Relaxed structures from a DFT study of S on C's site at the Si core of the basal 90° Shockley partial in SiC (P63mc)

They can include metastable forms and reference structures, such as a clean host or a free molecule. Learned potentials proposed many of the starting structures, and made any amorphous part.

The defect in the dipole's cell (C447SSi448, charge +2), relaxed in r2SCAN:
896
Lattice="19.5527 -20.1928 -1.5565 17.7566 20.1928 1.5522 0 0 12.3107" pbc="T T T"
Si 8.975 -2.386 -0.184
C 8.89 -5.503 -0.063
C 17.585 -17.959 -0.014
Si 19.38 -17.336 -0.009
C 19.458 -15.446 -0.01
Si 15.943 -14.789 -0.011
Si 21.247 -14.822 -0.011
C 15.97 -12.902 -0.011
C 21.284 -12.92 -0.013
Si 14.206 -12.269 -0.011
Si 19.513 -12.285 -0.012
Si 24.852 -12.316 -0.02
C 14.204 -10.399 -0.012
C 19.52 -10.394 -0.011
C 24.863 -10.402 -0.016
Si 12.429 -9.786 -0.014
Si 17.741 -9.763 -0.011
Si 23.08 -9.76 -0.012
Si 28.431 -9.781 -0.018
C 12.411 -7.915 -0.019
C 17.719 -7.872 -0.01
C 23.072 -7.846 -0.009
C 28.44 -7.844 -0.01
Si 8.883 -7.351 -0.035
Si 14.169 -7.28 -0.012
Si 30.244 -7.26 -0.032
Si 19.485 -7.241 -0.009
Si 24.847 -7.208 -0.011
C 14.128 -5.404 -0.008
C 19.432 -5.351 -0.007
C 24.822 -5.288 -0.002
C 30.268 -5.325 -0.036
Si 10.644 -4.886 -0.019
Si 5.412 -4.812 -0.021
Si 15.871 -4.747 -0.006
Si 21.192 -4.707 -0.009
Si 32.097 -4.707 -0.016
Si 26.598 -4.634 0.023
C 10.653 -3.055 -0.009
C 5.494 -2.926 -0.019
C 15.771 -2.856 0.001
C 21.077 -2.811 -0.012
C 32.194 -2.785 -0.032
Si 13.985 -2.254 0.003
Si 3.796 -2.237 0.011
Si 19.253 -2.196 -0.006
Si 24.581 -2.108 0
C 13.783 -0.366 0.028
C 19.05 -0.311 -0.003
C 36.017 -0.3 -0.006
C 26.518 -2.678 0.077
C 4.058 -0.345 0.071
Si 5.937 0.243 0.123
Si 11.99 0.228 0.071
Si 27.163 0.563 0.356
Si 9.406 0.203 1.201
C 8.073 -3.027 1.363
Si 25.059 0.533 1.406
C 8.968 2.095 1.413
C 20.236 -17.978 1.533
C 22.122 -15.465 1.529
C 16.81 -15.426 1.527
Si 23.922 -14.853 1.522
Si 18.59 -14.803 1.527
C 13.326 -12.879 1.528
C 18.624 -12.909 1.527
C 23.954 -12.94 1.522
Si 16.858 -12.277 1.527
Si 22.179 -12.296 1.526
C 11.549 -10.408 1.526
C 16.86 -10.396 1.527
C 22.19 -10.394 1.527
C 27.537 -10.414 1.523
Si 9.772 -9.804 1.524
Si 15.083 -9.773 1.527
Si 20.406 -9.762 1.528
Si 25.752 -9.772 1.525
C 9.764 -7.941 1.511
C 15.062 -7.891 1.526
C 20.388 -7.862 1.53
C 25.748 -7.846 1.53
Si 11.529 -7.322 1.526
Si 16.821 -7.255 1.529
Si 22.16 -7.229 1.53
Si 27.526 -7.243 1.535
C 6.258 -5.456 1.516
C 11.508 -5.463 1.529
C 16.77 -5.37 1.532
C 22.112 -5.332 1.532
C 27.531 -5.301 1.548
Si 29.366 -4.952 1.533
Si 8.031 -4.876 1.457
Si 13.24 -4.785 1.53
Si 18.52 -4.725 1.532
Si 23.876 -4.68 1.534
C 2.894 -2.871 1.542
C 13.166 -2.896 1.542
C 18.407 -2.832 1.535
C 23.757 -2.782 1.537
S 29.435 -2.758 1.532
Si 6.376 -2.358 1.526
Si 11.395 -2.311 1.526
Si 16.603 -2.215 1.542
Si 21.913 -2.172 1.534
Si 33.144 -2.153 1.527
C 21.685 -0.291 1.53
C 33.365 -0.268 1.502
Si 19.882 0.331 1.541
Si 35.181 0.347 1.525
Si 29.935 0.395 1.525
C 19.721 2.222 1.542
Si 5.186 2.796 1.544
Si 10.753 2.754 1.515
Si 16.151 2.821 1.546
Si 21.462 2.87 1.54
Si 31.866 2.903 1.544
C 5.25 4.697 1.535
C 10.688 4.658 1.531
C 16.067 4.712 1.543
C 21.394 4.751 1.545
C 31.921 4.782 1.543
Si 7.058 5.303 1.508
Si 12.47 5.311 1.539
Si 17.836 5.355 1.543
Si 28.425 5.466 1.548
C 7.077 7.227 1.526
C 12.445 7.224 1.541
C 17.798 7.251 1.543
C 23.118 7.284 1.547
C 28.426 7.326 1.543
Si 10.655 7.843 1.537
Si 16.014 7.867 1.543
Si 21.341 7.889 1.545
Si 26.65 7.921 1.548
C 10.659 9.766 1.54
C 16.008 9.764 1.544
C 21.329 9.766 1.543
C 26.644 9.778 1.539
Si 14.233 10.395 1.544
Si 19.559 10.396 1.544
Si 24.867 10.386 1.54
C 14.253 12.308 1.547
C 19.573 12.287 1.545
C 24.866 12.252 1.535
Si 16.047 12.926 1.547
Si 21.35 12.899 1.542
C 16.099 14.824 1.55
C 21.391 14.781 1.543
Si 17.901 15.449 1.549
Si 27.349 -1.969 1.614
C 11.155 -0.421 1.593
C 1.35 -0.315 1.551
C 16.388 -0.33 1.559
Si 3.16 0.304 1.568
Si 14.566 0.285 1.583
C 3.356 2.195 1.551
C 14.381 2.178 1.55
C 30.085 2.278 1.558
C 24.912 2.383 1.552
Si 26.658 3.003 1.604
C 26.664 4.851 1.574
Si 23.143 5.407 1.551
C 18.012 17.347 1.556
Si 16.273 17.999 1.551
C 28.145 -0.239 1.735
C 6.747 -0.522 1.758
C 8.278 -0.527 2.472
Si 8.81 -2.357 2.906
Si 8.883 -7.338 3.046
C 8.879 -5.479 3.02
Si 10.618 -4.83 3.05
C 24.396 -0.237 3.006
C 30.841 -0.212 3.04
Si 7.944 2.716 2.971
C 7.955 4.64 3.026
C 17.58 -17.959 3.067
Si 19.376 -17.336 3.07
C 19.455 -15.445 3.067
Si 15.954 -14.774 3.068
Si 21.245 -14.821 3.066
C 15.978 -12.893 3.067
C 21.283 -12.919 3.065
Si 14.209 -12.271 3.068
Si 19.512 -12.286 3.067
Si 24.854 -12.318 3.059
C 14.206 -10.401 3.067
C 19.519 -10.395 3.067
C 24.865 -10.403 3.066
Si 12.431 -9.791 3.064
Si 17.74 -9.765 3.067
Si 23.08 -9.761 3.067
Si 28.431 -9.781 3.067
C 12.417 -7.924 3.06
C 17.718 -7.873 3.068
C 23.072 -7.847 3.069
C 28.44 -7.843 3.076
Si 14.171 -7.281 3.063
Si 30.244 -7.261 3.091
Si 19.484 -7.242 3.069
Si 24.848 -7.21 3.072
C 14.131 -5.405 3.065
C 19.43 -5.352 3.072
C 24.823 -5.292 3.07
C 30.27 -5.325 3.099
Si 5.413 -4.818 3.065
Si 15.87 -4.745 3.071
Si 21.189 -4.709 3.072
Si 32.104 -4.714 3.079
Si 26.6 -4.637 3.086
C 5.499 -2.94 3.073
C 10.575 -2.936 3.056
C 15.768 -2.852 3.078
C 21.07 -2.816 3.073
C 32.216 -2.805 3.094
C 26.519 -2.685 3.106
Si 3.791 -2.247 3.08
Si 13.976 -2.247 3.086
Si 19.25 -2.198 3.075
Si 24.615 -2.115 3.062
C 13.697 -0.365 3.14
C 3.976 -0.349 3.11
C 19.041 -0.314 3.074
C 36.007 -0.299 3.076
Si 5.77 0.24 3.146
Si 0.516 0.325 3.094
Si 17.24 0.312 3.086
Si 22.534 0.367 3.051
Si 32.597 0.391 3.061
C 6.071 2.131 3.067
C 11.662 2.119 3.087
C 17.068 2.205 3.083
C 22.35 2.249 3.082
C 32.718 2.268 3.079
C 27.527 2.384 3.148
Si 2.494 2.832 3.093
Si 13.452 2.78 3.09
Si 18.82 2.845 3.08
Si 24.065 2.933 3.102
Si 34.498 2.883 3.078
Si 29.277 3.011 3.093
C 13.377 4.68 3.081
C 18.74 4.731 3.081
C 24.03 4.801 3.1
C 29.301 4.855 3.081
Si 9.759 5.273 3.065
Si 15.157 5.332 3.083
Si 20.497 5.376 3.083
Si 31.072 5.445 3.082
Si 25.779 5.451 3.108
C 9.758 7.205 3.075
C 15.123 7.237 3.082
C 20.463 7.263 3.083
C 25.769 7.314 3.091
Si 7.977 7.852 3.07
Si 13.335 7.852 3.082
Si 18.683 7.878 3.082
Si 23.992 7.907 3.086
Si 29.31 7.925 3.082
C 13.335 9.762 3.083
C 18.673 9.765 3.082
C 23.983 9.771 3.08
Si 11.557 10.399 3.081
Si 16.901 10.396 3.083
Si 22.212 10.392 3.081
C 11.572 12.33 3.085
C 16.92 12.297 3.085
C 22.217 12.271 3.08
Si 13.373 12.94 3.084
Si 18.704 12.917 3.084
Si 23.992 12.869 3.074
C 18.757 14.808 3.087
C 13.414 14.855 3.085
Si 20.545 15.428 3.085
Si 15.235 15.467 3.087
C 15.334 17.369 3.088
Si 18.922 17.981 3.095
Si 11.819 0.219 3.188
Si 30.564 -2.013 3.308
Si 27.874 0.586 3.457
Si 8.341 0.212 4.293
C 8.059 -3.007 4.496
Si 29.967 0.578 4.496
C 8.797 2.081 4.503
C 20.235 -17.976 4.608
C 22.121 -15.463 4.604
C 16.806 -15.431 4.606
Si 23.922 -14.851 4.597
Si 18.588 -14.805 4.607
C 13.323 -12.884 4.607
C 18.624 -12.911 4.606
C 23.953 -12.939 4.598
Si 16.858 -12.276 4.607
Si 22.178 -12.296 4.603
C 11.549 -10.407 4.603
C 16.859 -10.395 4.607
C 22.19 -10.394 4.606
C 27.537 -10.414 4.602
Si 9.773 -9.805 4.599
Si 15.083 -9.771 4.605
Si 20.407 -9.761 4.606
Si 25.758 -9.761 4.604
C 9.765 -7.943 4.584
C 15.061 -7.889 4.605
C 20.39 -7.86 4.608
C 25.759 -7.83 4.608
Si 11.527 -7.32 4.59
Si 16.821 -7.254 4.607
Si 22.163 -7.226 4.609
Si 27.54 -7.19 4.616
C 6.258 -5.462 4.597
C 11.507 -5.457 4.582
C 16.769 -5.37 4.61
C 22.119 -5.327 4.61
C 27.534 -5.236 4.625
Si 8.022 -4.867 4.556
Si 13.246 -4.797 4.604
Si 18.52 -4.726 4.611
Si 23.889 -4.673 4.613
Si 29.339 -4.62 4.62
C 2.896 -2.865 4.621
C 13.181 -2.917 4.613
C 18.406 -2.833 4.614
C 23.786 -2.77 4.611
C 29.351 -2.628 4.628
Si 11.414 -2.364 4.626
Si 6.38 -2.299 4.609
Si 16.604 -2.216 4.618
Si 21.925 -2.171 4.609
Si 33.175 -2.168 4.635
C 1.365 -0.316 4.641
C 16.402 -0.33 4.625
C 21.685 -0.292 4.582
C 33.374 -0.277 4.611
Si 14.591 0.287 4.641
Si 19.881 0.331 4.604
Si 35.178 0.346 4.621
Si 25.106 0.396 4.603
C 3.371 2.189 4.635
C 14.396 2.18 4.624
C 19.717 2.222 4.617
C 24.957 2.287 4.633
C 30.143 2.41 4.626
Si 10.683 2.681 4.599
Si 5.206 2.781 4.628
Si 16.158 2.824 4.622
Si 21.456 2.869 4.619
Si 31.899 2.952 4.622
C 10.655 4.618 4.611
C 5.257 4.687 4.616
C 16.071 4.714 4.62
C 21.392 4.752 4.621
C 26.662 4.837 4.649
C 31.943 4.816 4.62
Si 7.065 5.29 4.588
Si 12.453 5.291 4.617
Si 17.839 5.357 4.621
Si 23.137 5.42 4.627
Si 28.425 5.456 4.631
C 7.08 7.219 4.605
C 12.436 7.213 4.618
C 17.8 7.252 4.621
C 23.114 7.291 4.624
C 28.426 7.319 4.623
Si 10.653 7.843 4.615
Si 16.015 7.867 4.621
Si 21.338 7.892 4.622
Si 26.65 7.92 4.626
C 10.658 9.767 4.62
C 16.008 9.765 4.621
C 21.327 9.768 4.62
C 26.643 9.777 4.616
Si 14.233 10.397 4.621
Si 19.558 10.396 4.621
Si 24.868 10.387 4.617
C 14.253 12.311 4.623
C 19.572 12.287 4.622
C 24.867 12.256 4.612
Si 16.047 12.927 4.623
Si 21.349 12.898 4.62
C 16.099 14.825 4.625
C 21.391 14.779 4.622
Si 17.901 15.451 4.626
C 18.011 17.35 4.632
Si 16.27 18 4.631
Si 27.359 -2.043 4.69
C 6.596 -0.403 4.688
Si 3.188 0.299 4.667
Si 26.664 2.983 4.678
C 11.024 -0.534 4.836
C 26.891 -0.223 4.798
C 9.483 -0.555 5.513
Si 8.975 -2.386 5.971
C 17.584 -17.961 6.142
Si 19.378 -17.337 6.147
C 19.457 -15.447 6.145
Si 15.942 -14.788 6.144
Si 21.247 -14.822 6.144
C 15.971 -12.901 6.144
C 21.284 -12.92 6.143
Si 14.207 -12.268 6.144
Si 19.513 -12.286 6.144
Si 24.853 -12.313 6.136
C 14.204 -10.398 6.143
C 19.52 -10.394 6.145
C 24.865 -10.398 6.142
Si 12.428 -9.786 6.142
Si 17.741 -9.763 6.145
Si 23.082 -9.758 6.144
Si 28.433 -9.77 6.141
C 12.411 -7.914 6.137
C 17.719 -7.871 6.146
C 23.075 -7.844 6.147
C 28.442 -7.831 6.147
Si 8.883 -7.351 6.12
Si 14.169 -7.28 6.144
Si 19.485 -7.241 6.147
Si 24.853 -7.202 6.149
Si 30.236 -7.217 6.143
C 8.89 -5.503 6.093
C 14.128 -5.404 6.147
C 19.432 -5.351 6.149
C 30.264 -5.291 6.135
Si 10.644 -4.886 6.136
Si 5.412 -4.812 6.134
Si 15.87 -4.747 6.149
Si 21.192 -4.707 6.149
Si 32.09 -4.693 6.147
C 10.653 -3.055 6.147
C 5.494 -2.926 6.137
C 21.075 -2.811 6.148
C 32.173 -2.781 6.143
C 24.229 -0.259 6.105
C 30.647 -0.21 6.083
Si 22.479 0.355 6.131
Si 32.51 0.384 6.129
C 11.689 2.121 6.142
Si 7.955 2.72 6.091
C 7.959 4.644 6.126
Si 9.76 5.277 6.145
Si 7.977 7.854 6.148
C 24.827 -5.284 6.153
Si 26.611 -4.619 6.191
C 15.77 -2.856 6.157
Si 13.985 -2.253 6.159
Si 3.797 -2.237 6.166
Si 19.254 -2.196 6.152
Si 24.623 -2.111 6.172
Si 30.389 -2.101 6.162
C 13.783 -0.366 6.183
C 4.059 -0.345 6.226
C 19.05 -0.312 6.154
C 36.021 -0.301 6.151
Si 11.989 0.228 6.226
Si 0.512 0.326 6.168
Si 17.234 0.312 6.167
C 6.101 2.14 6.184
C 17.066 2.204 6.163
C 22.343 2.248 6.152
C 32.702 2.263 6.156
C 27.515 2.359 6.227
Si 2.491 2.835 6.167
Si 13.464 2.792 6.154
Si 18.82 2.842 6.16
Si 24.059 2.939 6.156
Si 34.49 2.876 6.159
Si 29.265 2.965 6.181
C 13.382 4.687 6.156
C 18.74 4.73 6.16
C 24.027 4.804 6.159
C 29.293 4.829 6.17
Si 15.16 5.336 6.157
Si 20.498 5.375 6.161
Si 25.779 5.449 6.181
Si 31.065 5.435 6.161
C 9.759 7.207 6.153
C 15.125 7.239 6.159
C 20.463 7.263 6.161
C 25.769 7.313 6.167
Si 13.336 7.852 6.157
Si 18.683 7.878 6.161
Si 23.992 7.907 6.163
Si 29.31 7.927 6.16
C 13.337 9.761 6.159
C 18.673 9.765 6.16
C 23.983 9.771 6.157
Si 11.56 10.396 6.164
Si 16.901 10.396 6.161
Si 22.212 10.391 6.159
C 11.581 12.318 6.173
C 16.92 12.298 6.162
C 22.218 12.27 6.158
Si 13.377 12.938 6.167
Si 18.704 12.917 6.162
Si 23.992 12.867 6.153
C 13.421 14.845 6.17
C 18.756 14.809 6.164
Si 20.546 15.43 6.163
Si 15.239 15.461 6.168
C 15.356 17.362 6.174
Si 18.924 17.982 6.175
C 26.561 -2.682 6.25
Si 5.937 0.243 6.278
Si 27.164 0.548 6.531
Si 9.406 0.203 7.357
C 8.073 -3.027 7.518
Si 8.031 -4.876 7.613
Si 25.071 0.54 7.56
C 8.968 2.095 7.569
C 20.236 -17.978 7.688
C 22.122 -15.465 7.685
C 16.808 -15.429 7.682
Si 23.922 -14.852 7.677
Si 18.588 -14.804 7.682
C 13.326 -12.877 7.683
C 18.624 -12.91 7.682
C 23.954 -12.939 7.677
Si 16.858 -12.276 7.682
Si 22.179 -12.295 7.681
C 11.549 -10.407 7.682
C 16.859 -10.395 7.682
C 22.19 -10.393 7.683
C 27.539 -10.409 7.678
Si 9.772 -9.804 7.679
Si 15.083 -9.773 7.682
Si 20.407 -9.761 7.684
Si 25.759 -9.759 7.681
C 9.764 -7.941 7.667
C 15.061 -7.891 7.681
C 20.39 -7.861 7.685
C 25.761 -7.831 7.685
Si 11.528 -7.322 7.681
Si 16.821 -7.255 7.685
Si 22.163 -7.227 7.685
Si 27.545 -7.193 7.69
C 6.258 -5.456 7.671
C 11.508 -5.463 7.685
C 16.769 -5.37 7.688
C 22.116 -5.33 7.687
C 27.557 -5.266 7.703
Si 13.24 -4.786 7.685
Si 18.52 -4.725 7.688
Si 23.884 -4.677 7.69
Si 29.383 -4.663 7.688
C 2.896 -2.871 7.697
C 13.166 -2.896 7.697
C 18.406 -2.833 7.69
C 23.77 -2.781 7.693
C 29.452 -2.761 7.687
Si 6.376 -2.358 7.681
Si 11.395 -2.311 7.682
Si 16.602 -2.216 7.697
Si 21.925 -2.173 7.689
Si 33.139 -2.168 7.682
C 11.155 -0.421 7.748
C 1.352 -0.316 7.706
C 16.388 -0.33 7.714
C 21.688 -0.292 7.686
C 33.37 -0.277 7.656
Si 3.161 0.304 7.723
Si 14.566 0.285 7.739
Si 19.885 0.331 7.696
Si 35.176 0.343 7.68
Si 29.926 0.412 7.678
C 3.357 2.195 7.706
C 14.381 2.178 7.706
C 19.722 2.222 7.698
C 30.084 2.297 7.714
C 24.909 2.388 7.707
Si 5.186 2.796 7.7
Si 10.753 2.754 7.671
Si 16.151 2.821 7.702
Si 21.463 2.869 7.695
Si 31.862 2.905 7.699
C 5.25 4.697 7.691
C 10.688 4.658 7.687
C 16.067 4.712 7.698
C 21.395 4.751 7.701
C 31.922 4.785 7.698
C 26.664 4.852 7.728
Si 7.058 5.304 7.664
Si 12.47 5.312 7.695
Si 17.836 5.355 7.698
Si 23.144 5.408 7.706
Si 28.423 5.47 7.703
C 7.077 7.228 7.683
C 12.444 7.225 7.696
C 17.798 7.251 7.699
C 23.118 7.284 7.703
C 28.425 7.329 7.698
Si 10.655 7.845 7.694
Si 16.014 7.867 7.699
Si 21.341 7.889 7.7
Si 26.649 7.922 7.703
C 10.657 9.768 7.699
C 16.008 9.764 7.7
C 21.329 9.766 7.698
C 26.643 9.779 7.694
Si 14.233 10.396 7.7
Si 19.56 10.396 7.699
Si 24.867 10.386 7.695
C 14.255 12.306 7.703
C 19.573 12.287 7.7
C 24.866 12.252 7.691
Si 16.047 12.925 7.703
Si 21.35 12.899 7.697
C 16.1 14.822 7.705
C 21.392 14.781 7.698
Si 17.902 15.449 7.705
C 18.016 17.346 7.712
Si 16.278 17.998 7.712
Si 27.656 -2.085 7.765
Si 26.657 3.002 7.756
C 6.747 -0.522 7.913
C 28.158 -0.236 7.891
C 8.278 -0.527 8.627
Si 8.81 -2.357 9.061
Si 7.944 2.716 9.127
C 17.581 -17.959 9.22
Si 19.376 -17.336 9.224
C 19.455 -15.445 9.222
Si 15.954 -14.773 9.222
Si 21.245 -14.821 9.221
C 15.978 -12.893 9.222
C 21.283 -12.919 9.22
Si 14.209 -12.271 9.224
Si 19.512 -12.285 9.221
Si 24.855 -12.315 9.213
C 14.206 -10.401 9.222
C 19.519 -10.394 9.222
C 24.866 -10.399 9.219
Si 12.431 -9.791 9.22
Si 17.74 -9.765 9.222
Si 23.082 -9.758 9.221
Si 28.433 -9.769 9.219
C 12.417 -7.924 9.215
C 17.718 -7.873 9.223
C 23.075 -7.844 9.224
C 28.442 -7.831 9.23
Si 8.883 -7.338 9.201
Si 14.171 -7.281 9.219
Si 19.484 -7.242 9.224
Si 24.854 -7.203 9.223
Si 30.236 -7.217 9.227
C 8.879 -5.479 9.176
C 14.131 -5.405 9.22
C 19.431 -5.352 9.226
C 24.83 -5.288 9.226
C 30.267 -5.291 9.239
Si 5.413 -4.818 9.22
Si 10.618 -4.83 9.205
Si 15.87 -4.745 9.226
Si 21.191 -4.709 9.225
Si 32.096 -4.701 9.226
Si 26.614 -4.621 9.228
C 5.5 -2.94 9.229
C 10.575 -2.936 9.212
C 15.767 -2.852 9.234
C 21.07 -2.816 9.224
C 32.193 -2.8 9.23
C 26.569 -2.686 9.236
Si 3.792 -2.247 9.236
Si 13.976 -2.247 9.241
Si 19.251 -2.198 9.229
Si 24.667 -2.115 9.198
Si 30.429 -2.104 9.186
C 19.041 -0.314 9.228
C 36.01 -0.3 9.229
C 24.406 -0.236 9.156
C 30.827 -0.242 9.164
Si 0.517 0.325 9.248
Si 17.24 0.312 9.241
Si 22.542 0.365 9.204
Si 32.576 0.373 9.203
C 6.071 2.131 9.223
C 11.662 2.119 9.242
C 17.068 2.205 9.238
C 22.352 2.248 9.237
C 32.714 2.261 9.231
Si 2.494 2.832 9.248
Si 13.452 2.781 9.245
Si 18.82 2.845 9.234
Si 34.493 2.879 9.231
Si 29.274 3.017 9.244
C 7.955 4.64 9.182
C 13.377 4.68 9.236
C 18.74 4.731 9.236
C 29.3 4.861 9.237
Si 9.759 5.274 9.221
Si 15.156 5.333 9.238
Si 20.498 5.376 9.238
Si 31.072 5.447 9.236
C 9.758 7.205 9.231
C 15.122 7.238 9.238
C 20.463 7.263 9.238
C 25.769 7.314 9.246
Si 7.978 7.857 9.225
Si 13.334 7.855 9.237
Si 18.683 7.878 9.237
Si 23.992 7.907 9.241
Si 29.31 7.926 9.238
C 13.333 9.765 9.239
C 18.673 9.765 9.238
C 23.983 9.771 9.235
Si 11.555 10.41 9.237
Si 16.902 10.396 9.238
Si 22.212 10.392 9.237
C 11.571 12.341 9.24
C 16.921 12.296 9.24
C 22.217 12.271 9.236
Si 13.372 12.944 9.24
Si 18.705 12.916 9.24
Si 23.992 12.87 9.229
C 18.757 14.807 9.242
C 13.416 14.85 9.241
Si 20.546 15.427 9.24
Si 15.233 15.465 9.243
C 15.34 17.366 9.244
C 13.697 -0.365 9.296
C 3.976 -0.349 9.266
Si 5.771 0.24 9.302
Si 11.819 0.219 9.343
C 27.526 2.385 9.302
Si 24.065 2.935 9.255
C 24.03 4.803 9.256
Si 25.779 5.452 9.262
Si 18.925 17.981 9.25
Si 27.87 0.579 9.59
Si 8.342 0.212 10.449
Si 29.97 0.577 10.601
C 9.765 -7.943 10.74
Si 11.527 -7.32 10.745
C 11.507 -5.457 10.738
Si 8.022 -4.867 10.712
C 8.059 -3.007 10.652
C 23.791 -2.768 10.746
C 29.349 -2.629 10.733
Si 33.174 -2.167 10.739
C 21.686 -0.292 10.735
C 8.797 2.081 10.658
Si 7.065 5.29 10.743
C 20.235 -17.976 10.762
C 22.121 -15.463 10.759
C 16.808 -15.428 10.761
Si 23.922 -14.851 10.752
Si 18.589 -14.804 10.762
C 13.323 -12.886 10.763
C 18.624 -12.91 10.761
C 23.953 -12.939 10.752
Si 16.858 -12.277 10.762
Si 22.178 -12.296 10.757
C 11.55 -10.408 10.759
C 16.859 -10.395 10.762
C 22.19 -10.394 10.759
C 27.537 -10.414 10.754
Si 9.773 -9.805 10.754
Si 15.083 -9.771 10.761
Si 20.407 -9.761 10.761
Si 25.758 -9.761 10.758
C 15.061 -7.889 10.76
C 20.39 -7.86 10.762
C 25.759 -7.83 10.764
Si 16.821 -7.254 10.762
Si 22.163 -7.225 10.762
Si 27.54 -7.19 10.766
C 6.258 -5.462 10.753
C 16.769 -5.37 10.765
C 22.12 -5.326 10.764
C 27.534 -5.236 10.783
Si 13.246 -4.797 10.759
Si 18.52 -4.726 10.765
Si 23.89 -4.672 10.759
Si 29.339 -4.62 10.753
C 2.896 -2.865 10.777
C 13.18 -2.917 10.769
C 18.406 -2.833 10.768
Si 11.414 -2.364 10.782
Si 6.38 -2.299 10.764
Si 16.604 -2.216 10.773
Si 21.927 -2.171 10.754
Si 27.359 -2.043 10.819
C 6.596 -0.403 10.843
C 1.365 -0.316 10.796
C 16.402 -0.331 10.779
C 33.374 -0.277 10.758
Si 3.188 0.299 10.823
Si 14.592 0.287 10.796
Si 19.881 0.331 10.757
Si 35.178 0.346 10.769
Si 25.106 0.396 10.751
C 3.371 2.189 10.79
C 14.397 2.18 10.779
C 19.717 2.221 10.772
C 24.956 2.288 10.788
C 30.144 2.408 10.772
Si 10.683 2.681 10.754
Si 5.206 2.781 10.783
Si 16.158 2.824 10.776
Si 21.456 2.869 10.772
Si 26.663 2.985 10.827
Si 31.899 2.953 10.769
C 10.655 4.618 10.766
C 5.257 4.687 10.771
C 16.071 4.714 10.775
C 21.392 4.752 10.777
C 26.662 4.838 10.805
C 31.943 4.816 10.774
Si 12.452 5.292 10.772
Si 17.839 5.357 10.776
Si 23.137 5.42 10.783
Si 28.425 5.456 10.787
C 7.08 7.22 10.759
C 12.436 7.214 10.773
C 17.8 7.252 10.776
C 23.114 7.291 10.78
C 28.426 7.319 10.779
Si 10.653 7.846 10.769
Si 16.015 7.867 10.776
Si 21.339 7.892 10.777
Si 26.65 7.92 10.782
C 10.657 9.768 10.773
C 16.009 9.765 10.776
C 21.328 9.768 10.776
C 26.643 9.777 10.772
Si 14.234 10.398 10.775
Si 19.559 10.396 10.777
Si 24.868 10.387 10.773
C 14.254 12.309 10.777
C 19.572 12.286 10.778
C 24.867 12.256 10.767
Si 16.047 12.926 10.778
Si 21.349 12.898 10.776
C 16.1 14.823 10.78
C 21.391 14.779 10.777
Si 17.901 15.45 10.781
C 18.015 17.349 10.787
Si 16.274 17.998 10.78
C 11.024 -0.534 10.992
C 26.893 -0.222 10.952
C 9.483 -0.555 11.669
Si 30.528 -2.007 12.04
C 30.667 -0.177 12.212
Si 7.955 2.72 12.246
C 24.223 -0.257 12.256
Si 0.511 0.327 12.323
Si 17.234 0.312 12.322
Si 22.473 0.358 12.284
Si 32.534 0.402 12.273
C 6.101 2.14 12.339
C 11.689 2.121 12.297
C 17.065 2.204 12.318
C 22.342 2.248 12.308
C 32.707 2.271 12.308
Si 2.491 2.836 12.322
Si 13.464 2.793 12.309
Si 18.82 2.843 12.314
Si 24.059 2.939 12.31
Si 34.495 2.881 12.312
Si 29.269 2.957 12.33
C 7.959 4.644 12.281
C 13.382 4.687 12.311
C 18.74 4.73 12.315
C 24.027 4.803 12.315
C 29.294 4.822 12.326
Si 9.76 5.277 12.3
Si 15.16 5.336 12.312
Si 20.498 5.375 12.316
Si 25.779 5.449 12.336
Si 31.065 5.433 12.315
C 9.759 7.207 12.307
C 15.125 7.239 12.314
C 20.463 7.263 12.316
C 25.769 7.312 12.323
Si 7.977 7.854 12.301
Si 13.336 7.852 12.311
Si 18.683 7.878 12.316
Si 23.992 7.907 12.319
Si 29.31 7.926 12.315
C 13.336 9.761 12.313
C 18.673 9.765 12.316
C 23.983 9.771 12.313
Si 11.56 10.396 12.309
Si 16.901 10.396 12.316
Si 22.212 10.391 12.314
C 11.581 12.318 12.309
C 16.92 12.298 12.318
C 22.218 12.27 12.313
Si 13.377 12.938 12.316
Si 18.704 12.917 12.317
Si 23.992 12.867 12.308
C 13.421 14.845 12.32
C 18.756 14.809 12.32
Si 20.545 15.43 12.319
Si 15.238 15.462 12.319
C 15.355 17.362 12.32
Si 18.924 17.982 12.33
C 27.514 2.364 12.382
